Relaxed crystal structures

Ta4CN (P-3m1), relaxed in r2SCAN:
{"group": "P-3m1", "cell": {"a": 3.103, "c": 9.769}, "sites": [["Ta", "2d", "1/3", "2/3", 0.1282], ["Ta", "2d", "1/3", "2/3", 0.6258], ["C", "1a", 0, 0, 0], ["N", "1b", 0, 0, 0.5]]}

Zr4CN (I41md), relaxed in r2SCAN:
{"group": "I4_1md", "cell": {"a": 7.719, "c": 6.709}, "sites": [["Zr", "8b", 0, 0.2016, 0], ["Zr", "8b", 0, 0.2035, 0.4925], ["C", "4a", 0, 0, 0.7421], ["N", "4a", 0, 0, 0.2507]]}

Zr4CN (Imma), relaxed in r2SCAN:
{"group": "Imma", "cell": {"a": 6.585, "b": 6.603, "c": 9.294}, "sites": [["Zr", "8h", 0, 0.0133, 0.2451], ["Zr", "8i", 0.2413, 0.25, 0.0053], ["C", "4a", 0, 0, 0], ["N", "4c", 0.25, 0.25, 0.25]]}

Zr8C3N4 (C2/m), relaxed in r2SCAN:
{"group": "C2/m", "cell": {"a": 9.271, "b": 9.289, "c": 6.561, "beta": 134.9}, "sites": [["Zr", "4g", 0, 0.2486, 0], ["Zr", "4h", 0, 0.2567, 0.5], ["Zr", "4i", 0.2567, 0, 0.0146], ["Zr", "4i", 0.2563, 0, 0.5006], ["C", "2a", 0, 0, 0], ["C", "4f", 0.25, 0.25, 0.5], ["N", "2b", 0, 0.5, 0], ["N", "2d", 0, 0.5, 0.5], ["N", "4e", 0.25, 0.25, 0]]}

Ti3CN2 (Immm), relaxed in r2SCAN:
{"group": "Immm", "cell": {"a": 3.014, "b": 4.256, "c": 9.058}, "sites": [["Ti", "2a", 0, 0, 0], ["Ti", "4i", 0, 0, 0.336], ["C", "2d", 0.5, 0, 0.5], ["N", "4j", 0.5, 0, 0.1659]]}

Hf4CN (P-3m1), relaxed in r2SCAN:
{"group": "P-3m1", "cell": {"a": 3.255, "c": 10.442}, "sites": [["Hf", "2d", "1/3", "2/3", 0.1221], ["Hf", "2d", "1/3", "2/3", 0.6201], ["C", "1a", 0, 0, 0], ["N", "1b", 0, 0, 0.5]]}
